Relaxed structures from a DFT study of interstitial F at the coincidence interface of Al-terminated θ-CuAl2(001) with two sheets of graphene

They can include metastable forms and reference structures, such as a clean host or a free molecule. Learned potentials proposed many of the starting structures, and made any amorphous part.

A periodic cell (Al60C80Cu30F), relaxed in r2SCAN+rVV10 with the first 58 atoms held:
171
Lattice="5.9905 5.9905 0 -11.981 5.9905 0 -0.4196 -0.4196 19.7198" pbc="T T T"
C -1.664 1.918 14.944
C -3.055 2.309 14.935
C 0.729 2.502 14.941
C -0.66 2.914 14.92
C -5.859 3.106 14.927
C -7.25 3.51 14.918
C -1.061 4.307 14.917
C -2.451 4.716 14.936
C -7.655 4.902 14.927
C -9.041 5.315 14.938
C -0.06 5.302 14.94
C -5.254 5.507 14.93
C 3.722 5.499 14.941
C 2.335 5.91 14.925
C -2.864 6.102 14.932
C -4.254 6.506 14.918
C -9.45 6.704 14.92
C -10.842 7.105 14.925
C 1.934 7.302 14.92
C -8.452 7.706 14.935
C 0.545 7.71 14.938
C -4.659 7.897 14.932
C -6.044 8.309 14.936
C -2.257 8.504 14.942
C -8.843 9.097 14.944
C -6.454 9.7 14.917
C -7.846 10.1 14.92
C -5.459 10.701 14.94
C -1.261 0.516 14.996
C 1.737 3.51 14.996
C -3.456 3.708 14.985
C -4.858 4.113 14.963
C 1.332 4.911 14.953
C -6.648 5.902 14.963
C -11.84 6.102 14.953
C -0.46 6.701 14.998
C -1.862 7.109 14.981
C -7.053 7.305 14.985
C -3.652 8.898 14.981
C -4.059 10.301 14.998
Cu -1.098 0.675 17.244
Cu 1.895 3.673 17.244
Cu -3.961 3.789 17.232
Cu -6.971 6.799 17.232
Cu -0.973 6.787 17.231
Cu -3.974 9.788 17.231
Al -3.086 1.701 18.49
Al -6.033 2.825 18.484
Al -0.11 2.755 18.494
Al -7.935 4.728 18.484
Al -1.942 4.727 18.487
Al 3.975 4.66 18.494
Al -10.982 5.792 18.486
Al -4.933 5.828 18.483
Al 1.022 5.769 18.486
Al -9.06 7.675 18.49
Al -3.03 7.73 18.478
Al -6.034 8.819 18.487
Al 1.437 2.117 1.111
Al -1.536 3.219 1.098
Al -5.625 5.127 1.077
Al 0.35 5.12 1.102
Al -8.642 6.231 1.084
Al -2.632 6.234 1.088
Al 3.337 6.205 1.111
Al -4.524 8.127 1.089
Al 1.476 8.126 1.089
Al -7.545 9.221 1.084
Al -1.533 9.234 1.091
Al -5.644 11.109 1.11
Cu -6.589 7.175 2.243
Cu -0.602 1.175 2.306
Cu -3.567 4.186 2.277
Cu 2.397 4.168 2.29
Cu -0.577 7.181 2.259
Cu -3.588 10.172 2.282
Al -5.598 3.231 3.447
Al -7.55 5.129 3.449
Al -4.543 6.22 3.433
Al -8.633 8.134 3.445
Al -2.604 2.156 3.491
Al 0.381 3.197 3.502
Al -1.53 5.142 3.457
Al 4.435 5.141 3.495
Al -10.548 6.196 3.485
Al 1.464 6.211 3.455
Al -2.616 8.141 3.454
Al -5.619 9.204 3.454
Cu -6.605 7.168 4.603
Cu -0.573 7.187 4.615
Cu -0.574 1.17 4.719
Cu -3.56 4.206 4.672
Cu 2.413 4.182 4.692
Cu -3.581 10.147 4.686
Al -4.469 2.145 5.781
Al -5.645 5.118 5.758
Al 0.366 5.133 5.818
Al -8.662 6.218 5.799
Al -2.616 6.239 5.836
Al -4.561 8.087 5.778
Al -7.51 9.226 5.796
Al 1.446 2.157 5.894
Al -1.515 3.234 5.853
Al 3.393 6.21 5.907
Al -1.54 9.211 5.851
Al -5.602 11.099 5.862
Cu -6.653 7.162 7.001
Cu -0.526 7.231 6.981
Cu -3.538 4.239 7.126
Cu -0.57 1.174 7.213
Cu 2.433 4.203 7.158
Cu -3.567 10.109 7.155
Al -5.602 3.272 8.044
Al -2.678 2.142 8.108
Al 0.264 3.378 8.089
Al 4.661 4.923 8.067
Al -7.508 5.104 8.066
Al -4.804 6.128 8.132
Al -10.412 6.252 8.098
Al 1.457 6.288 8.084
Al -2.778 7.91 8.062
Al -8.614 8.136 8.099
Al -1.512 5.277 8.189
Al -5.494 8.971 8.203
F -2.035 6.694 9.284
C -0.338 1.371 11.645
C -1.73 1.775 11.65
C 3.66 5.37 11.645
C -10.521 5.566 11.646
C -11.915 5.97 11.643
C -9.518 6.569 11.649
C -9.922 7.961 11.65
C -8.92 8.965 11.648
C -6.927 10.956 11.647
C 0.666 2.375 11.652
C -4.53 2.57 11.666
C -5.925 2.974 11.675
C -2.135 3.169 11.67
C -3.527 3.573 11.674
C 0.262 3.768 11.673
C -1.132 4.173 11.694
C -6.328 4.367 11.671
C 2.657 4.367 11.651
C -7.72 4.771 11.659
C 1.265 4.771 11.67
C -3.931 4.967 11.694
C -5.326 5.37 11.677
C -1.536 5.564 11.734
C -2.93 5.968 11.736
C -8.125 6.165 11.65
C 0.86 6.165 11.681
C -0.533 6.568 11.717
C -5.73 6.763 11.676
C 3.256 6.763 11.651
C -7.122 7.167 11.657
C 1.864 7.168 11.665
C -3.334 7.361 11.724
C -4.725 7.765 11.693
C -0.937 7.96 11.702
C -2.33 8.364 11.704
C -7.526 8.561 11.652
C -5.13 9.159 11.67
C -6.523 9.564 11.659
C -2.734 9.758 11.671
C -4.126 10.162 11.662
Cu -1.039 0.733 19.622
Cu 1.951 3.731 19.612
Cu -3.993 3.767 19.6
Cu -6.994 6.763 19.589
Cu -1 6.763 19.601
Cu -4 9.757 19.602

A periodic cell (Al60C80Cu30F), relaxed in r2SCAN+rVV10 with the first 58 atoms held:
171
Lattice="5.9905 5.9905 0 -11.981 5.9905 0 -0.4196 -0.4196 19.7198" pbc="T T T"
C -1.664 1.918 14.944
C -3.055 2.309 14.935
C 0.729 2.502 14.941
C -0.66 2.914 14.92
C -5.859 3.106 14.927
C -7.25 3.51 14.918
C -1.061 4.307 14.917
C -2.451 4.716 14.936
C -7.655 4.902 14.927
C -9.041 5.315 14.938
C -0.06 5.302 14.94
C -5.254 5.507 14.93
C 3.722 5.499 14.941
C 2.335 5.91 14.925
C -2.864 6.102 14.932
C -4.254 6.506 14.918
C -9.45 6.704 14.92
C -10.842 7.105 14.925
C 1.934 7.302 14.92
C -8.452 7.706 14.935
C 0.545 7.71 14.938
C -4.659 7.897 14.932
C -6.044 8.309 14.936
C -2.257 8.504 14.942
C -8.843 9.097 14.944
C -6.454 9.7 14.917
C -7.846 10.1 14.92
C -5.459 10.701 14.94
C -1.261 0.516 14.996
C 1.737 3.51 14.996
C -3.456 3.708 14.985
C -4.858 4.113 14.963
C 1.332 4.911 14.953
C -6.648 5.902 14.963
C -11.84 6.102 14.953
C -0.46 6.701 14.998
C -1.862 7.109 14.981
C -7.053 7.305 14.985
C -3.652 8.898 14.981
C -4.059 10.301 14.998
Cu -1.098 0.675 17.244
Cu 1.895 3.673 17.244
Cu -3.961 3.789 17.232
Cu -6.971 6.799 17.232
Cu -0.973 6.787 17.231
Cu -3.974 9.788 17.231
Al -3.086 1.701 18.49
Al -6.033 2.825 18.484
Al -0.11 2.755 18.494
Al -7.935 4.728 18.484
Al -1.942 4.727 18.487
Al 3.975 4.66 18.494
Al -10.982 5.792 18.486
Al -4.933 5.828 18.483
Al 1.022 5.769 18.486
Al -9.06 7.675 18.49
Al -3.03 7.73 18.478
Al -6.034 8.819 18.487
Al 1.431 2.113 1.099
Al -1.557 3.226 1.091
Al -5.628 5.134 1.076
Al 0.329 5.127 1.108
Al -8.634 6.234 1.086
Al -2.638 6.23 1.1
Al 3.31 6.214 1.094
Al -4.517 8.13 1.085
Al 1.449 8.134 1.106
Al -7.548 9.227 1.084
Al -1.534 9.231 1.106
Al -5.645 11.106 1.094
Cu -6.577 7.186 2.242
Cu -0.625 1.178 2.268
Cu -3.596 4.188 2.283
Cu 2.368 4.171 2.283
Cu -0.6 7.183 2.297
Cu -3.588 10.182 2.28
Al -4.54 6.222 3.438
Al -8.632 8.135 3.437
Al -5.622 9.235 3.445
Al -2.66 2.156 3.461
Al -5.633 3.225 3.484
Al 0.33 3.223 3.463
Al 4.401 5.136 3.455
Al -7.552 5.159 3.454
Al -1.579 5.167 3.496
Al -10.562 6.219 3.458
Al 1.408 6.211 3.487
Al -2.63 8.163 3.479
Cu -0.625 1.184 4.627
Cu -6.567 7.196 4.601
Cu -3.611 4.188 4.687
Cu 2.364 4.167 4.673
Cu -0.623 7.203 4.708
Cu -3.603 10.208 4.684
Al 1.417 2.143 5.839
Al -1.565 3.243 5.832
Al -5.665 5.142 5.791
Al 0.317 5.144 5.849
Al 3.272 6.228 5.79
Al -8.617 6.281 5.778
Al -4.512 8.15 5.795
Al -7.523 9.252 5.754
Al -4.592 2.163 5.9
Al -2.642 6.218 5.88
Al -1.581 9.259 5.852
Al -5.639 11.153 5.861
Cu -0.672 1.154 7.001
Cu -6.522 7.205 6.996
Cu 2.354 4.144 7.122
Cu -3.632 4.174 7.152
Cu -0.628 7.213 7.198
Cu -3.618 10.258 7.153
Al 4.431 5.088 8.041
Al -2.691 2.071 8.078
Al -5.863 3.465 8.058
Al -1.482 5.034 8.097
Al -4.554 6.241 8.086
Al 1.453 6.213 8.123
Al -10.403 6.49 8.072
Al -2.759 8.123 8.088
Al -8.364 8.242 8.128
Al -5.649 9.244 8.074
Al 0.308 3.157 8.175
Al -7.689 5.408 8.207
F 0.843 1.785 9.278
C -4.415 2.62 11.641
C -4.819 4.013 11.648
C -2.423 4.611 11.649
C -3.816 5.016 11.645
C -1.419 5.615 11.645
C 0.977 6.214 11.64
C -4.22 6.409 11.644
C -5.612 6.813 11.647
C -1.824 7.009 11.645
C -3.216 7.413 11.649
C 0.572 7.608 11.636
C -0.82 8.012 11.643
C -6.018 8.206 11.645
C -5.014 9.21 11.647
C -1.224 0.419 11.699
C -0.222 1.421 11.74
C -3.022 2.215 11.656
C -0.626 2.813 11.706
C -2.018 3.218 11.668
C -7.215 3.414 11.655
C 1.771 3.412 11.702
C 0.378 3.817 11.688
C -6.212 4.417 11.659
C 2.774 4.416 11.671
C -9.012 5.211 11.681
C -0.026 5.21 11.656
C -10.406 5.617 11.704
C -6.615 5.809 11.663
C 2.371 5.809 11.654
C -8.009 6.214 11.681
C 3.373 6.813 11.668
C -8.415 7.607 11.693
C -9.806 8.01 11.733
C -7.41 8.611 11.665
C -3.62 8.805 11.651
C -2.617 9.809 11.66
C -7.814 10.003 11.669
C -5.419 10.603 11.675
C -6.811 11.007 11.679
C -10.809 7.007 11.755
Cu -1.046 0.735 19.61
Cu 1.945 3.732 19.612
Cu -3.999 3.768 19.6
Cu -6.994 6.767 19.589
Cu -1.007 6.766 19.613
Cu -3.996 9.758 19.602

A slab (Al60C80Cu30F), relaxed in r2SCAN+rVV10 with the first 58 atoms held:
171
Lattice="5.9905 5.9905 0 -11.981 5.9905 0 0 0 29.23" pbc="T T F"
C -1.664 1.918 9.841
C -3.055 2.309 9.832
C 0.729 2.502 9.838
C -0.66 2.914 9.816
C -5.859 3.106 9.823
C -1.061 4.307 9.814
C -2.451 4.716 9.832
C -7.655 4.902 9.823
C 1.332 4.911 9.85
C -9.041 5.315 9.835
C -0.06 5.302 9.836
C -5.254 5.507 9.826
C 3.722 5.499 9.838
C 2.335 5.91 9.822
C -11.84 6.102 9.85
C -2.864 6.102 9.829
C -4.254 6.506 9.815
C -9.45 6.704 9.817
C -10.842 7.105 9.822
C 1.934 7.302 9.817
C -8.452 7.706 9.832
C 0.545 7.71 9.835
C -4.659 7.897 9.829
C -6.044 8.309 9.832
C -2.257 8.504 9.838
C -8.843 9.097 9.841
C -1.26 9.5 9.814
C -6.454 9.7 9.814
C -7.846 10.1 9.816
C -5.459 10.701 9.836
C 1.737 3.51 9.893
C -3.456 3.708 9.882
C -4.858 4.113 9.86
C -6.648 5.902 9.86
C 4.729 6.506 9.893
C -0.46 6.701 9.895
C -1.862 7.109 9.878
C -7.053 7.305 9.882
C -3.652 8.898 9.878
C -4.059 10.301 9.895
Cu -1.098 0.675 12.141
Cu 1.895 3.673 12.141
Cu -3.961 3.789 12.129
Cu -6.971 6.799 12.129
Cu -0.973 6.787 12.128
Cu -3.974 9.788 12.128
Al -3.086 1.701 13.387
Al -0.11 2.755 13.391
Al -7.935 4.728 13.38
Al -1.942 4.727 13.384
Al 3.975 4.66 13.391
Al -10.982 5.792 13.383
Al -4.933 5.828 13.38
Al 1.022 5.769 13.383
Al -9.06 7.675 13.387
Al -3.03 7.73 13.375
Al -6.034 8.819 13.384
Al -0.043 8.815 13.38
C 0.957 1.136 6.478
C -0.436 1.54 6.479
C 1.96 2.139 6.479
C -3.237 2.335 6.479
C -4.63 2.738 6.479
C -0.84 2.934 6.478
C -2.234 3.337 6.478
C 1.556 3.533 6.48
C 0.162 3.936 6.479
C -5.034 4.132 6.479
C 3.952 4.132 6.479
C -6.427 4.535 6.479
C 2.559 4.535 6.48
C -2.638 4.731 6.479
C -4.031 5.135 6.479
C 4.955 5.134 6.479
C -9.227 5.33 6.479
C -0.241 5.33 6.479
C -10.62 5.734 6.478
C -1.635 5.734 6.479
C -6.831 5.929 6.48
C 2.155 5.929 6.478
C -8.224 6.332 6.479
C 0.762 6.332 6.479
C -4.435 6.528 6.479
C 4.551 6.528 6.48
C -5.828 6.932 6.48
C 3.158 6.931 6.479
C -2.038 7.127 6.48
C -3.432 7.53 6.48
C -8.628 7.726 6.478
C 0.358 7.726 6.479
C -1.036 8.13 6.479
C -6.232 8.325 6.479
C -7.625 8.729 6.478
C -3.836 8.924 6.481
C -5.229 9.328 6.479
C -1.439 9.523 6.479
C -2.833 9.927 6.48
C -5.633 10.721 6.479
Cu -1.041 0.729 14.518
Cu 1.953 3.73 14.52
Cu -3.998 3.766 14.501
Cu -6.995 6.765 14.506
Cu -1.005 6.763 14.504
Cu -3.999 9.755 14.51
Al 1.016 1.688 15.718
Al -1.964 2.79 15.705
Al -6.052 4.721 15.695
Al -0.074 4.699 15.713
Al -9.045 5.807 15.71
Al -3.057 5.813 15.7
Al 2.911 5.783 15.722
Al -4.954 7.708 15.714
Al 1.039 7.702 15.7
Al -7.966 8.791 15.713
Al -1.956 8.808 15.712
Al -6.059 10.685 15.721
Cu -1.025 0.744 16.923
Cu 1.973 3.74 16.926
Cu -4.008 3.759 16.893
Cu -7.005 6.758 16.917
Cu -1.011 6.753 16.896
Cu -4.01 9.752 16.918
Al -3.048 1.719 18.08
Al -0.047 2.77 18.108
Al -7.981 4.735 18.101
Al -1.971 4.714 18.07
Al 3.995 4.715 18.106
Al -10.958 5.795 18.097
Al -4.979 5.79 18.077
Al 1.016 5.779 18.083
Al -9.047 7.7 18.101
Al -3.047 7.717 18.077
Al -6.032 8.778 18.1
Al -0.057 8.79 18.07
Cu -1.019 0.761 19.328
Cu 1.966 3.749 19.334
Cu -4.011 3.755 19.272
Cu -7.008 6.744 19.327
Cu -1.016 6.75 19.278
Cu -4 9.743 19.325
Al -1.972 2.818 20.449
Al -6.052 4.69 20.447
Al -3.067 5.804 20.43
Al 1.034 7.694 20.43
Al -7.94 8.811 20.422
Al -6.071 10.676 20.411
Al 1.029 1.697 20.517
Al -0.085 4.712 20.458
Al -9.062 5.801 20.513
Al 2.921 5.803 20.488
Al -4.956 7.691 20.482
Al -1.947 8.786 20.456
Cu -4.012 3.754 21.697
Cu -1.017 6.749 21.709
Cu -1.016 0.782 21.787
Cu 1.957 3.749 21.796
Cu -7.013 6.729 21.788
Cu -3.983 9.743 21.784
Al -3.108 1.711 22.702
Al -0.231 2.963 22.663
Al -7.792 4.544 22.66
Al 4.06 4.671 22.709
Al -11.048 5.697 22.697
Al -4.923 5.796 22.703
Al 1.042 5.85 22.701
Al -3.08 7.644 22.697
Al -9.014 7.739 22.664
Al -6.08 8.822 22.711
Al -2.057 4.789 22.758
Al 0.024 8.707 22.759
F -10.022 6.726 23.841

A slab (Al60C80Cu30F), relaxed in r2SCAN+rVV10 with the first 58 atoms held:
171
Lattice="5.9905 5.9905 0 -11.981 5.9905 0 0 0 29.23" pbc="T T F"
C -1.664 1.918 9.841
C -3.055 2.309 9.832
C 0.729 2.502 9.838
C -0.66 2.914 9.816
C -5.859 3.106 9.823
C -1.061 4.307 9.814
C -2.451 4.716 9.832
C -7.655 4.902 9.823
C 1.332 4.911 9.85
C -9.041 5.315 9.835
C -0.06 5.302 9.836
C -5.254 5.507 9.826
C 3.722 5.499 9.838
C 2.335 5.91 9.822
C -11.84 6.102 9.85
C -2.864 6.102 9.829
C -4.254 6.506 9.815
C -9.45 6.704 9.817
C -10.842 7.105 9.822
C 1.934 7.302 9.817
C -8.452 7.706 9.832
C 0.545 7.71 9.835
C -4.659 7.897 9.829
C -6.044 8.309 9.832
C -2.257 8.504 9.838
C -8.843 9.097 9.841
C -1.26 9.5 9.814
C -6.454 9.7 9.814
C -7.846 10.1 9.816
C -5.459 10.701 9.836
C 1.737 3.51 9.893
C -3.456 3.708 9.882
C -4.858 4.113 9.86
C -6.648 5.902 9.86
C 4.729 6.506 9.893
C -0.46 6.701 9.895
C -1.862 7.109 9.878
C -7.053 7.305 9.882
C -3.652 8.898 9.878
C -4.059 10.301 9.895
Cu -1.098 0.675 12.141
Cu 1.895 3.673 12.141
Cu -3.961 3.789 12.129
Cu -6.971 6.799 12.129
Cu -0.973 6.787 12.128
Cu -3.974 9.788 12.128
Al -3.086 1.701 13.387
Al -0.11 2.755 13.391
Al -7.935 4.728 13.38
Al -1.942 4.727 13.384
Al 3.975 4.66 13.391
Al -10.982 5.792 13.383
Al -4.933 5.828 13.38
Al 1.022 5.769 13.383
Al -9.06 7.675 13.387
Al -3.03 7.73 13.375
Al -6.034 8.819 13.384
Al -0.043 8.815 13.38
C -0.229 1.485 6.486
C -3.029 2.28 6.486
C -4.422 2.683 6.487
C -0.633 2.878 6.486
C -2.026 3.282 6.486
C 1.763 3.477 6.488
C 0.37 3.881 6.487
C -4.826 4.077 6.487
C -6.22 4.48 6.486
C 2.766 4.48 6.486
C -2.43 4.676 6.487
C -3.823 5.079 6.486
C -9.02 5.275 6.485
C -0.034 5.275 6.487
C -10.413 5.678 6.485
C -1.427 5.678 6.487
C -6.623 5.874 6.486
C 2.362 5.874 6.486
C -8.017 6.277 6.486
C 0.969 6.277 6.486
C -4.227 6.473 6.486
C 4.759 6.473 6.488
C -5.62 6.876 6.486
C 3.365 6.876 6.487
C -10.817 7.072 6.485
C -1.831 7.072 6.488
C -3.224 7.475 6.488
C -8.42 7.671 6.486
C 0.565 7.671 6.487
C -9.814 8.074 6.486
C -0.828 8.074 6.487
C -6.024 8.27 6.486
C -7.418 8.673 6.485
C -3.628 8.869 6.488
C -5.021 9.272 6.486
C -1.232 9.468 6.486
C -2.625 9.871 6.486
C -7.821 10.067 6.485
C -5.425 10.666 6.486
C -6.819 11.069 6.486
Cu -1.041 0.732 14.522
Cu 1.952 3.73 14.523
Cu -3.997 3.766 14.503
Cu -6.995 6.764 14.5
Cu -1.005 6.762 14.505
Cu -3.998 9.755 14.507
Al 1.016 1.692 15.723
Al -1.964 2.795 15.707
Al -6.048 4.715 15.692
Al -0.075 4.7 15.714
Al -9.045 5.806 15.71
Al -3.053 5.81 15.71
Al 2.91 5.784 15.723
Al -4.952 7.704 15.709
Al 1.035 7.706 15.711
Al -7.965 8.793 15.704
Al -1.952 8.804 15.71
Al -6.064 10.686 15.714
Cu -1.027 0.75 16.924
Cu 1.97 3.743 16.926
Cu -4.003 3.759 16.905
Cu -1.011 6.75 16.907
Cu -7.001 6.756 16.902
Cu -4.01 9.749 16.908
Al -3.042 1.727 18.092
Al -0.054 2.779 18.112
Al -7.96 4.713 18.074
Al -1.97 4.714 18.087
Al 4 4.717 18.11
Al -10.978 5.781 18.092
Al -4.978 5.786 18.079
Al 1.013 5.776 18.088
Al -9.035 7.717 18.088
Al -3.04 7.716 18.08
Al -6.045 8.789 18.085
Al -0.056 8.792 18.074
Cu -1.018 0.754 19.327
Cu -4.013 3.757 19.301
Cu 1.976 3.752 19.327
Cu -7.006 6.747 19.3
Cu -1.015 6.754 19.302
Cu -4.005 9.743 19.304
Al -9.095 5.843 20.392
Al -3.059 5.8 20.446
Al -4.962 7.698 20.445
Al 1.074 7.658 20.393
Al 1.005 1.729 20.506
Al -1.961 2.806 20.478
Al -6.074 4.69 20.459
Al -0.074 4.702 20.48
Al 2.951 5.776 20.507
Al -7.952 8.796 20.477
Al -1.947 8.808 20.464
Al -6.06 10.688 20.48
Cu -4.024 3.757 21.743
Cu -7.005 6.734 21.743
Cu -1.02 6.762 21.746
Cu -3.999 9.74 21.745
Cu -1.015 0.757 21.79
Cu 1.979 3.755 21.788
Al -8.029 4.775 22.65
Al 0.006 8.723 22.65
Al -3.099 1.693 22.717
Al -0.127 2.863 22.732
Al 4.087 4.641 22.732
Al -1.964 4.702 22.716
Al -10.906 5.82 22.714
Al 1.053 5.84 22.714
Al -4.904 5.853 22.657
Al -3.125 7.639 22.656
Al -9.07 7.666 22.718
Al -6.057 8.79 22.718
F -7.008 3.751 23.816

A slab (Al60C80Cu30F), relaxed in r2SCAN+rVV10 with the first 58 atoms held:
171
Lattice="5.9905 5.9905 0 -11.981 5.9905 0 0 0 29.23" pbc="T T F"
C -1.664 1.918 9.841
C -3.055 2.309 9.832
C 0.729 2.502 9.838
C -0.66 2.914 9.816
C -5.859 3.106 9.823
C -1.061 4.307 9.814
C -2.451 4.716 9.832
C -7.655 4.902 9.823
C 1.332 4.911 9.85
C -9.041 5.315 9.835
C -0.06 5.302 9.836
C -5.254 5.507 9.826
C 3.722 5.499 9.838
C 2.335 5.91 9.822
C -11.84 6.102 9.85
C -2.864 6.102 9.829
C -4.254 6.506 9.815
C -9.45 6.704 9.817
C -10.842 7.105 9.822
C 1.934 7.302 9.817
C -8.452 7.706 9.832
C 0.545 7.71 9.835
C -4.659 7.897 9.829
C -6.044 8.309 9.832
C -2.257 8.504 9.838
C -8.843 9.097 9.841
C -1.26 9.5 9.814
C -6.454 9.7 9.814
C -7.846 10.1 9.816
C -5.459 10.701 9.836
C 1.737 3.51 9.893
C -3.456 3.708 9.882
C -4.858 4.113 9.86
C -6.648 5.902 9.86
C 4.729 6.506 9.893
C -0.46 6.701 9.895
C -1.862 7.109 9.878
C -7.053 7.305 9.882
C -3.652 8.898 9.878
C -4.059 10.301 9.895
Cu -1.098 0.675 12.141
Cu 1.895 3.673 12.141
Cu -3.961 3.789 12.129
Cu -6.971 6.799 12.129
Cu -0.973 6.787 12.128
Cu -3.974 9.788 12.128
Al -3.086 1.701 13.387
Al -0.11 2.755 13.391
Al -7.935 4.728 13.38
Al -1.942 4.727 13.384
Al 3.975 4.66 13.391
Al -10.982 5.792 13.383
Al -4.933 5.828 13.38
Al 1.022 5.769 13.383
Al -9.06 7.675 13.387
Al -3.03 7.73 13.375
Al -6.034 8.819 13.384
Al -0.043 8.815 13.38
C 1.118 1.221 6.484
C -0.276 1.624 6.485
C 2.12 2.223 6.485
C -3.076 2.419 6.485
C -4.469 2.822 6.485
C -0.679 3.018 6.484
C -2.073 3.421 6.484
C 1.717 3.617 6.486
C 0.323 4.02 6.485
C -4.873 4.216 6.486
C 4.113 4.216 6.484
C -6.266 4.619 6.485
C 2.72 4.62 6.485
C -2.477 4.815 6.485
C -3.87 5.219 6.485
C 5.116 5.219 6.486
C -9.066 5.414 6.485
C -0.08 5.414 6.486
C -10.46 5.818 6.484
C -1.474 5.818 6.486
C -6.67 6.013 6.486
C 2.316 6.013 6.484
C -8.063 6.417 6.485
C 0.922 6.417 6.484
C -4.274 6.612 6.485
C 4.712 6.612 6.486
C -5.667 7.016 6.485
C 3.318 7.016 6.485
C -1.878 7.211 6.487
C -3.271 7.615 6.486
C -8.467 7.81 6.485
C 0.518 7.81 6.485
C -0.875 8.214 6.485
C -6.071 8.409 6.485
C -7.464 8.813 6.484
C -3.675 9.008 6.487
C -5.068 9.412 6.486
C -1.279 9.607 6.484
C -2.672 10.011 6.485
C -5.472 10.806 6.485
Cu -1.04 0.73 14.512
Cu 1.952 3.729 14.514
Cu -3.999 3.767 14.501
Cu -6.995 6.763 14.509
Cu -1.005 6.764 14.505
Cu -3.997 9.754 14.516
Al 1.02 1.686 15.715
Al -1.967 2.797 15.701
Al -6.051 4.718 15.699
Al -0.08 4.704 15.71
Al -9.042 5.802 15.716
Al -3.059 5.814 15.706
Al 2.905 5.789 15.711
Al -4.954 7.708 15.719
Al 1.033 7.708 15.71
Al -7.96 8.788 15.708
Al -1.955 8.806 15.718
Al -6.059 10.684 15.717
Cu -1.028 0.75 16.902
Cu 1.969 3.743 16.904
Cu -4.007 3.763 16.897
Cu -7.002 6.752 16.921
Cu -1.015 6.754 16.901
Cu -4.006 9.75 16.926
Al -3.051 1.728 18.08
Al -0.058 2.782 18.093
Al -7.975 4.729 18.12
Al -1.982 4.726 18.091
Al 4.006 4.709 18.092
Al -10.968 5.783 18.096
Al -4.98 5.784 18.099
Al 1.009 5.785 18.082
Al -9.035 7.71 18.096
Al -3.043 7.72 18.101
Al -6.031 8.773 18.116
Al -0.05 8.784 18.094
Cu -1.023 0.756 19.289
Cu -4.009 3.756 19.292
Cu 1.973 3.755 19.291
Cu -7.015 6.75 19.331
Cu -1.017 6.751 19.297
Cu -4.009 9.753 19.336
Al 1.049 1.684 20.446
Al -1.963 2.809 20.456
Al -6.074 4.703 20.469
Al -0.079 4.706 20.462
Al -3.073 5.809 20.472
Al 2.909 5.816 20.452
Al -4.967 7.702 20.501
Al 1.009 7.721 20.489
Al -7.955 8.8 20.469
Al -1.962 8.809 20.479
Al -6.065 10.694 20.471
Al -9.018 5.764 20.577
Cu -1.03 0.765 21.724
Cu -4.014 3.757 21.737
Cu 1.97 3.77 21.724
Cu -1.023 6.754 21.747
Cu -7.021 6.742 21.789
Cu -4.002 9.754 21.792
Al -3.094 1.689 22.708
Al -0.079 2.813 22.711
Al -1.931 4.667 22.71
Al 4.038 4.692 22.708
Al -4.947 5.807 22.739
Al 1.06 5.838 22.706
Al -10.957 5.855 22.716
Al -9.117 7.71 22.714
Al -3.1 7.663 22.73
Al -6.098 8.834 22.736
Al -0.189 8.921 22.672
Al -8.036 4.792 23.093
F -8.348 5.092 24.714
